Relaxed crystal structures

KPrCdTe3 (Cmcm), relaxed in r2SCAN+rVV10:
{"group": "Cmcm", "cell": {"a": 4.563, "b": 15.47, "c": 12.035}, "sites": [["K", "4c", 0, 0.2456, 0.25], ["Pr", "4a", 0, 0, 0], ["Cd", "4c", 0, 0.5346, 0.25], ["Te", "4c", 0, 0.921, 0.25], ["Te", "8f", 0, 0.3619, 0.559]]}

In3BiTe (P3m1), relaxed in r2SCAN+rVV10:
{"group": "P3m1", "cell": {"a": 4.464, "c": 10.166}, "sites": [["In", "1a", 0, 0, 0], ["Bi", "1b", "1/3", "2/3", 0.2026], ["In", "1a", 0, 0, 0.3394], ["In", "1a", 0, 0, 0.615], ["Te", "1c", "2/3", "1/3", 0.7536]]}
